Relaxed structures from a DFT study of interstitial H at the prismatic ⟨a⟩ edge dislocation in Co (P63/mmc)

They can include metastable forms and reference structures, such as a clean host or a free molecule. Learned potentials proposed many of the starting structures, and made any amorphous part.

The defect in the dipole's cell (Co648H, net moment 1072.4 μB), relaxed in RPBE with the first 424 atoms held:
649
Lattice="34.2018 0 0 1.196 26.1624 0 0 0 8.156" pbc="T T T"
Co 15.282 1.448 0.001
Co 2.027 1.491 0.001
Co 4.681 1.609 0.001
Co 12.645 1.569 0.001
Co 7.336 1.68 0.001
Co 10.004 1.654 0.001
Co 19.279 3.416 0.001
Co 32.184 3.433 0.001
Co 0.604 3.548 0.001
Co 16.681 3.523 0.001
Co 14.055 3.643 0.001
Co 3.256 3.677 0.001
Co 5.948 3.788 0.001
Co 8.689 3.794 0.001
Co 11.393 3.764 0.001
Co 20.625 5.539 0.001
Co 23.17 5.476 0.001
Co 25.712 5.454 0
Co 28.258 5.478 0
Co 30.814 5.542 0
Co 18.069 5.632 0.001
Co 33.387 5.639 0
Co 15.489 5.74 0.001
Co 1.791 5.756 0
Co 4.462 5.893 0
Co 12.86 5.859 0.001
Co 7.307 5.96 0.001
Co 10.089 5.976 0.001
Co 24.451 7.643 0
Co 26.961 7.641 0
Co 21.945 7.691 0.001
Co 29.471 7.686 0
Co 19.448 7.778 0.001
Co 31.973 7.774 0
Co 16.964 7.889 0.001
Co 34.456 7.896 0.001
Co 14.511 8.026 0.001
Co 2.693 8.055 0.001
Co 12.108 8.194 0.001
Co 5.075 8.252 0.001
Co 7.418 8.374 0.002
Co 9.756 8.363 0.001
Co 25.699 9.824 0
Co 28.177 9.848 0
Co 20.755 9.941 0.001
Co 23.222 9.857 0
Co 30.647 9.928 0
Co 33.101 10.05 0.001
Co 18.301 10.056 0.001
Co 1.332 10.203 0.001
Co 15.864 10.191 0.001
Co 13.442 10.341 0.001
Co 3.75 10.373 0.001
Co 6.172 10.517 0.001
Co 11.025 10.488 0.001
Co 8.597 10.565 0.001
Co 22.016 12.106 0.001
Co 19.579 12.227 0.001
Co 31.811 12.207 0.001
Co 17.148 12.363 0.001
Co 34.24 12.359 0.001
Co 2.466 12.515 0.001
Co 14.72 12.501 0.001
Co 4.905 12.645 0.001
Co 12.286 12.629 0.001
Co 7.365 12.718 0.001
Co 9.833 12.71 0.001
Co 18.404 14.535 0.001
Co 1.202 14.665 0.001
Co 15.973 14.668 0.001
Co 3.648 14.791 0.001
Co 13.531 14.785 0.001
Co 6.114 14.875 0.001
Co 8.594 14.902 0.001
Co 11.071 14.87 0.001
Co 17.246 16.829 0.001
Co 2.369 16.935 0.001
Co 14.794 16.94 0.001
Co 4.845 17.024 0.001
Co 12.322 17.026 0.001
Co 7.337 17.072 0.001
Co 9.833 17.072 0.001
Co 16.109 19.079 0.001
Co 3.535 19.158 0.001
Co 6.054 19.223 0.001
Co 8.577 19.248 0.001
Co 11.097 19.229 0.001
Co 13.61 19.169 0.001
Co 4.732 21.344 0.001
Co 14.95 21.284 0.001
Co 7.291 21.399 0.001
Co 9.845 21.406 0.001
Co 12.396 21.365 0.001
Co 3.377 23.429 0.001
Co 16.319 23.366 0.001
Co 5.975 23.517 0.001
Co 11.141 23.542 0.001
Co 13.726 23.47 0.001
Co 8.561 23.56 0.001
Co 15.089 25.548 0.001
Co 4.62 25.599 0.001
Co 12.473 25.646 0.001
Co 7.243 25.683 0.001
Co 9.857 25.705 0.001
Co 16.566 0.744 2.04
Co 0.731 0.806 2.04
Co 3.376 0.924 2.04
Co 13.939 0.867 2.04
Co 6.025 1.021 2.04
Co 8.662 1.047 2.04
Co 11.309 0.97 2.04
Co 17.96 2.802 2.04
Co 33.513 2.845 2.04
Co 15.352 2.922 2.04
Co 1.942 2.969 2.04
Co 12.724 3.042 2.04
Co 4.597 3.087 2.04
Co 10.064 3.137 2.04
Co 7.308 3.195 2.04
Co 21.884 4.802 2.04
Co 29.547 4.817 2.04
Co 19.329 4.884 2.04
Co 32.116 4.905 2.04
Co 0.498 5.011 2.04
Co 16.766 4.986 2.04
Co 3.113 5.12 2.04
Co 14.178 5.092 2.04
Co 5.794 5.2 2.04
Co 8.76 5.176 2.04
Co 11.54 5.184 2.04
Co 23.183 6.936 2.039
Co 25.704 6.915 2.039
Co 28.227 6.94 2.039
Co 20.671 6.998 2.04
Co 30.746 7.003 2.039
Co 18.172 7.089 2.04
Co 33.251 7.098 2.04
Co 1.523 7.213 2.04
Co 15.695 7.195 2.04
Co 3.937 7.349 2.04
Co 13.263 7.314 2.04
Co 10.896 7.438 2.04
Co 6.281 7.463 2.041
Co 8.582 7.479 2.041
Co 21.96 9.141 2.04
Co 24.448 9.093 2.039
Co 26.944 9.091 2.039
Co 29.437 9.137 2.039
Co 19.489 9.227 2.04
Co 31.914 9.225 2.04
Co 17.037 9.339 2.04
Co 34.367 9.346 2.04
Co 2.593 9.495 2.04
Co 14.605 9.47 2.04
Co 12.192 9.616 2.04
Co 5.001 9.655 2.04
Co 9.791 9.741 2.04
Co 7.399 9.761 2.041
Co 23.212 11.297 2.04
Co 25.688 11.263 2.039
Co 28.169 11.288 2.039
Co 20.752 11.383 2.04
Co 30.635 11.369 2.039
Co 18.31 11.501 2.04
Co 33.081 11.494 2.04
Co 1.31 11.644 2.04
Co 15.879 11.634 2.04
Co 3.734 11.798 2.04
Co 13.454 11.774 2.04
Co 6.161 11.919 2.04
Co 11.028 11.897 2.04
Co 8.596 11.958 2.04
Co 19.564 13.668 2.04
Co 17.136 13.806 2.04
Co 34.246 13.8 2.04
Co 14.705 13.942 2.04
Co 2.472 13.952 2.04
Co 4.911 14.076 2.04
Co 7.362 14.142 2.04
Co 9.819 14.136 2.04
Co 12.267 14.062 2.04
Co 18.42 15.979 2.04
Co 15.982 16.112 2.04
Co 3.635 16.233 2.04
Co 13.528 16.227 2.04
Co 6.105 16.314 2.04
Co 8.584 16.34 2.04
Co 11.061 16.309 2.04
Co 17.318 18.279 2.04
Co 2.308 18.386 2.04
Co 14.834 18.39 2.04
Co 4.811 18.475 2.04
Co 7.321 18.523 2.04
Co 9.83 18.522 2.04
Co 12.336 18.475 2.04
Co 16.21 20.536 2.04
Co 3.465 20.619 2.04
Co 13.654 20.628 2.04
Co 6.022 20.685 2.04
Co 8.568 20.71 2.04
Co 11.11 20.689 2.04
Co 4.695 22.818 2.04
Co 12.416 22.836 2.04
Co 14.999 22.752 2.04
Co 7.276 22.873 2.04
Co 9.846 22.879 2.04
Co 16.37 24.843 2.04
Co 3.33 24.912 2.04
Co 5.953 25.005 2.04
Co 8.555 25.049 2.04
Co 11.148 25.03 2.04
Co 13.756 24.95 2.04
Co 15.282 1.448 4.079
Co 2.027 1.491 4.079
Co 4.681 1.609 4.079
Co 12.645 1.569 4.079
Co 7.336 1.68 4.079
Co 10.004 1.654 4.079
Co 19.279 3.416 4.079
Co 32.184 3.433 4.079
Co 0.604 3.548 4.078
Co 16.681 3.523 4.079
Co 14.055 3.643 4.079
Co 3.256 3.677 4.079
Co 5.948 3.788 4.079
Co 8.689 3.794 4.079
Co 11.393 3.764 4.079
Co 20.625 5.539 4.079
Co 23.17 5.476 4.079
Co 25.712 5.454 4.078
Co 28.258 5.478 4.078
Co 30.814 5.542 4.078
Co 18.069 5.632 4.079
Co 33.387 5.639 4.078
Co 15.489 5.74 4.079
Co 1.791 5.756 4.078
Co 4.462 5.893 4.078
Co 12.86 5.859 4.079
Co 7.307 5.96 4.079
Co 10.089 5.976 4.079
Co 24.451 7.643 4.078
Co 26.961 7.641 4.078
Co 21.945 7.691 4.079
Co 29.471 7.686 4.078
Co 19.448 7.778 4.079
Co 31.973 7.774 4.078
Co 16.964 7.889 4.079
Co 34.456 7.897 4.079
Co 14.511 8.026 4.079
Co 2.693 8.055 4.079
Co 12.108 8.194 4.079
Co 5.075 8.252 4.079
Co 7.418 8.374 4.08
Co 9.756 8.363 4.079
Co 25.699 9.824 4.078
Co 28.177 9.848 4.078
Co 20.755 9.941 4.079
Co 23.222 9.857 4.078
Co 30.647 9.928 4.078
Co 33.101 10.05 4.079
Co 18.301 10.056 4.079
Co 1.332 10.203 4.079
Co 15.864 10.191 4.079
Co 13.442 10.341 4.079
Co 3.75 10.373 4.079
Co 6.172 10.517 4.079
Co 11.025 10.488 4.079
Co 8.597 10.565 4.079
Co 22.016 12.106 4.079
Co 19.579 12.227 4.079
Co 31.811 12.207 4.079
Co 17.148 12.363 4.079
Co 34.24 12.359 4.079
Co 2.466 12.515 4.079
Co 14.72 12.501 4.079
Co 4.905 12.645 4.079
Co 12.286 12.629 4.079
Co 7.365 12.718 4.079
Co 9.833 12.71 4.079
Co 18.404 14.535 4.079
Co 1.202 14.665 4.079
Co 15.973 14.668 4.079
Co 3.648 14.791 4.079
Co 13.531 14.785 4.079
Co 6.114 14.875 4.079
Co 8.594 14.902 4.079
Co 11.071 14.87 4.079
Co 17.246 16.829 4.079
Co 2.369 16.935 4.079
Co 14.794 16.94 4.079
Co 4.845 17.024 4.079
Co 12.322 17.026 4.079
Co 7.337 17.072 4.079
Co 9.833 17.072 4.079
Co 16.109 19.079 4.079
Co 3.535 19.158 4.079
Co 6.054 19.223 4.079
Co 8.577 19.248 4.079
Co 11.097 19.229 4.079
Co 13.61 19.169 4.079
Co 4.732 21.344 4.079
Co 14.95 21.284 4.079
Co 7.291 21.399 4.079
Co 9.845 21.406 4.079
Co 12.396 21.365 4.079
Co 3.377 23.429 4.079
Co 16.319 23.366 4.079
Co 5.975 23.517 4.079
Co 11.141 23.542 4.079
Co 13.726 23.47 4.079
Co 8.561 23.56 4.079
Co 15.089 25.548 4.079
Co 4.62 25.599 4.079
Co 12.473 25.646 4.079
Co 7.243 25.683 4.079
Co 9.857 25.705 4.079
Co 16.566 0.744 6.118
Co 0.731 0.806 6.118
Co 3.376 0.924 6.118
Co 13.939 0.867 6.118
Co 6.025 1.021 6.118
Co 8.662 1.047 6.118
Co 11.309 0.97 6.118
Co 17.96 2.802 6.118
Co 33.513 2.845 6.118
Co 15.352 2.922 6.118
Co 1.942 2.969 6.118
Co 12.724 3.042 6.118
Co 4.597 3.087 6.118
Co 10.064 3.137 6.118
Co 7.308 3.195 6.118
Co 21.884 4.802 6.118
Co 29.547 4.817 6.118
Co 19.329 4.884 6.118
Co 32.116 4.905 6.118
Co 0.498 5.011 6.118
Co 16.766 4.986 6.118
Co 3.113 5.12 6.118
Co 14.178 5.092 6.118
Co 5.794 5.2 6.118
Co 8.76 5.176 6.118
Co 11.54 5.184 6.118
Co 23.183 6.936 6.117
Co 25.704 6.915 6.117
Co 28.227 6.94 6.117
Co 20.671 6.998 6.118
Co 30.746 7.003 6.117
Co 18.172 7.089 6.118
Co 33.251 7.098 6.118
Co 1.523 7.213 6.118
Co 15.695 7.195 6.118
Co 3.937 7.349 6.118
Co 13.263 7.314 6.118
Co 10.896 7.438 6.118
Co 6.281 7.463 6.119
Co 8.582 7.479 6.119
Co 21.96 9.141 6.118
Co 24.448 9.093 6.117
Co 26.944 9.091 6.117
Co 29.437 9.137 6.117
Co 19.489 9.227 6.118
Co 31.914 9.225 6.118
Co 17.037 9.339 6.118
Co 34.367 9.346 6.118
Co 2.593 9.495 6.118
Co 14.605 9.47 6.118
Co 12.192 9.616 6.118
Co 5.001 9.655 6.118
Co 9.791 9.741 6.118
Co 7.399 9.761 6.119
Co 23.212 11.297 6.118
Co 25.688 11.263 6.117
Co 28.169 11.288 6.117
Co 20.752 11.383 6.118
Co 30.635 11.369 6.117
Co 18.31 11.501 6.118
Co 33.081 11.494 6.118
Co 1.31 11.644 6.118
Co 15.879 11.634 6.118
Co 3.734 11.798 6.118
Co 13.454 11.774 6.118
Co 6.161 11.919 6.118
Co 11.028 11.897 6.118
Co 8.596 11.958 6.118
Co 19.564 13.668 6.118
Co 17.136 13.806 6.118
Co 34.246 13.8 6.118
Co 14.705 13.942 6.118
Co 2.472 13.952 6.118
Co 4.911 14.076 6.118
Co 7.362 14.142 6.118
Co 9.819 14.136 6.118
Co 12.267 14.062 6.118
Co 18.42 15.979 6.118
Co 15.982 16.112 6.118
Co 3.635 16.233 6.118
Co 13.528 16.227 6.118
Co 6.105 16.314 6.118
Co 8.584 16.34 6.118
Co 11.061 16.309 6.118
Co 17.318 18.279 6.118
Co 2.308 18.386 6.118
Co 14.834 18.39 6.118
Co 4.811 18.475 6.118
Co 7.321 18.523 6.118
Co 9.83 18.522 6.118
Co 12.336 18.475 6.118
Co 16.21 20.536 6.118
Co 3.465 20.619 6.118
Co 13.654 20.628 6.118
Co 6.022 20.685 6.118
Co 8.568 20.71 6.118
Co 11.11 20.689 6.118
Co 4.695 22.818 6.118
Co 12.416 22.836 6.118
Co 14.999 22.752 6.118
Co 7.276 22.873 6.118
Co 9.846 22.879 6.118
Co 16.37 24.843 6.118
Co 3.33 24.912 6.118
Co 5.953 25.005 6.118
Co 8.555 25.049 6.118
Co 11.148 25.03 6.118
Co 13.756 24.95 6.118
Co 23.128 1.141 0.001
Co 25.723 1.119 0.002
Co 20.519 1.221 0.002
Co 28.326 1.159 0.001
Co 30.948 1.249 0.001
Co 17.906 1.326 0.001
Co 33.583 1.363 0.001
Co 21.862 3.332 0.001
Co 24.433 3.288 0.001
Co 27.003 3.292 0.001
Co 29.584 3.344 0.001
Co 24.463 12.027 0
Co 26.92 12.018 0
Co 29.373 12.082 0
Co 25.687 14.201 0.001
Co 28.123 14.236 0
Co 23.254 14.27 0
Co 20.829 14.397 0.001
Co 30.551 14.36 0
Co 32.974 14.516 0
Co 24.495 16.424 0
Co 26.887 16.384 0.002
Co 22.093 16.556 0
Co 19.679 16.7 0.001
Co 31.692 16.664 -0.001
Co 34.119 16.814 0
Co 21.024 18.857 0
Co 32.76 18.948 0
Co 18.588 18.973 0.001
Co 1.031 19.063 0.001
Co 28.5 20.947 0.009
Co 22.732 20.988 0.001
Co 25.442 20.965 0.014
Co 31.162 21.043 0.001
Co 20.096 21.078 0.001
Co 17.512 21.183 0.001
Co 33.781 21.151 0.001
Co 2.163 21.257 0.001
Co 24.204 23.046 0.005
Co 26.955 23 0.036
Co 21.55 23.13 0.002
Co 29.676 23.081 0.006
Co 18.923 23.248 0.002
Co 32.334 23.193 0.002
Co 34.966 23.316 0.001
Co 25.611 25.13 0.001
Co 28.251 25.148 0.001
Co 22.963 25.204 0.002
Co 30.9 25.238 0.002
Co 20.335 25.304 0.002
Co 17.71 25.426 0.001
Co 33.546 25.355 0.001
Co 1.986 25.482 0.001
Co 21.804 0.523 2.041
Co 24.42 0.462 2.042
Co 27.034 0.479 2.042
Co 19.188 0.622 2.04
Co 29.657 0.562 2.041
Co 32.291 0.68 2.04
Co 23.137 2.625 2.04
Co 25.718 2.605 2.041
Co 28.303 2.645 2.04
Co 20.551 2.699 2.04
Co 30.901 2.732 2.04
Co 24.435 4.76 2.04
Co 26.988 4.765 2.039
Co 26.917 13.443 2.039
Co 21.997 13.54 2.04
Co 24.448 13.455 2.039
Co 29.379 13.514 2.039
Co 31.819 13.645 2.04
Co 25.686 15.596 2.039
Co 28.114 15.64 2.04
Co 23.259 15.682 2.039
Co 20.842 15.831 2.039
Co 30.535 15.785 2.038
Co 32.952 15.956 2.039
Co 1.183 16.109 2.04
Co 24.534 17.805 2.038
Co 26.87 17.783 2.038
Co 29.213 17.904 2.035
Co 22.179 17.979 2.038
Co 19.774 18.145 2.04
Co 31.592 18.103 2.038
Co 34.029 18.264 2.039
Co 24.161 20.188 2.035
Co 21.411 20.311 2.039
Co 29.819 20.266 2.032
Co 18.787 20.429 2.04
Co 32.488 20.405 2.039
Co 35.093 20.522 2.04
Co 22.878 22.408 2.042
Co 25.573 22.368 2.042
Co 28.33 22.373 2.044
Co 20.22 22.527 2.041
Co 31.02 22.485 2.042
Co 17.596 22.646 2.04
Co 33.673 22.614 2.041
Co 2.094 22.728 2.04
Co 24.27 24.517 2.042
Co 26.937 24.485 2.041
Co 21.629 24.602 2.04
Co 29.593 24.553 2.042
Co 18.994 24.722 2.04
Co 32.25 24.671 2.04
Co 34.896 24.798 2.04
Co 26.96 20.199 2.06
Co 23.129 1.137 4.08
Co 25.723 1.114 4.079
Co 20.52 1.22 4.08
Co 28.324 1.155 4.08
Co 30.947 1.248 4.079
Co 17.906 1.326 4.079
Co 33.583 1.363 4.079
Co 21.862 3.331 4.079
Co 24.433 3.286 4.079
Co 27.003 3.291 4.079
Co 29.583 3.343 4.079
Co 24.463 12.028 4.078
Co 26.92 12.019 4.078
Co 29.372 12.083 4.078
Co 25.687 14.203 4.078
Co 28.122 14.238 4.077
Co 23.255 14.271 4.078
Co 20.829 14.397 4.079
Co 30.55 14.36 4.078
Co 32.974 14.516 4.079
Co 24.495 16.426 4.078
Co 26.886 16.395 4.077
Co 29.285 16.501 4.077
Co 22.092 16.555 4.078
Co 19.679 16.7 4.079
Co 31.691 16.665 4.077
Co 34.119 16.814 4.078
Co 23.393 18.729 4.075
Co 25.71 18.68 4.083
Co 28.007 18.684 4.075
Co 30.348 18.81 4.075
Co 21.023 18.856 4.079
Co 32.761 18.948 4.078
Co 18.587 18.973 4.079
Co 1.031 19.063 4.079
Co 22.726 20.984 4.078
Co 25.463 20.981 4.071
Co 28.5 20.954 4.072
Co 31.168 21.041 4.078
Co 20.096 21.077 4.079
Co 17.512 21.183 4.079
Co 33.782 21.151 4.079
Co 2.163 21.257 4.079
Co 24.204 23.039 4.088
Co 26.959 22.955 4.073
Co 21.55 23.13 4.08
Co 29.678 23.075 4.087
Co 18.923 23.248 4.079
Co 32.334 23.193 4.08
Co 34.966 23.316 4.079
Co 25.615 25.117 4.081
Co 28.248 25.137 4.081
Co 22.964 25.202 4.08
Co 30.9 25.237 4.079
Co 20.336 25.304 4.08
Co 17.71 25.426 4.079
Co 33.546 25.355 4.08
Co 1.986 25.482 4.079
Co 26.968 20.144 6.034
Co 21.803 0.524 6.119
Co 24.42 0.463 6.119
Co 27.033 0.48 6.119
Co 19.188 0.622 6.118
Co 29.657 0.563 6.119
Co 32.291 0.68 6.118
Co 23.137 2.626 6.118
Co 25.718 2.606 6.118
Co 28.303 2.645 6.118
Co 20.551 2.7 6.118
Co 30.901 2.733 6.118
Co 24.435 4.76 6.117
Co 26.988 4.765 6.117
Co 26.917 13.442 6.117
Co 21.996 13.54 6.117
Co 24.448 13.454 6.117
Co 29.38 13.512 6.117
Co 31.819 13.644 6.117
Co 25.684 15.59 6.117
Co 28.116 15.635 6.116
Co 23.258 15.681 6.117
Co 20.842 15.831 6.117
Co 30.536 15.785 6.116
Co 32.953 15.956 6.117
Co 1.183 16.109 6.118
Co 24.533 17.802 6.117
Co 26.87 17.76 6.123
Co 29.211 17.905 6.116
Co 22.179 17.98 6.117
Co 19.774 18.145 6.118
Co 31.591 18.103 6.116
Co 34.028 18.264 6.117
Co 24.147 20.179 6.108
Co 21.41 20.312 6.119
Co 29.831 20.261 6.112
Co 18.786 20.429 6.118
Co 32.489 20.405 6.119
Co 35.094 20.522 6.118
Co 22.881 22.406 6.12
Co 25.565 22.365 6.114
Co 28.34 22.375 6.11
Co 20.219 22.527 6.119
Co 31.018 22.484 6.119
Co 17.596 22.646 6.118
Co 33.673 22.614 6.119
Co 2.094 22.728 6.118
Co 24.27 24.518 6.119
Co 26.936 24.487 6.114
Co 21.63 24.602 6.119
Co 29.595 24.556 6.119
Co 18.994 24.722 6.118
Co 32.249 24.671 6.119
Co 34.897 24.798 6.118
H 26.971 21.559 7.126
Co 29.284 16.499 8.154
Co 23.396 18.731 8.155
Co 25.713 18.667 8.153
Co 28.007 18.678 8.154
Co 30.348 18.808 8.153
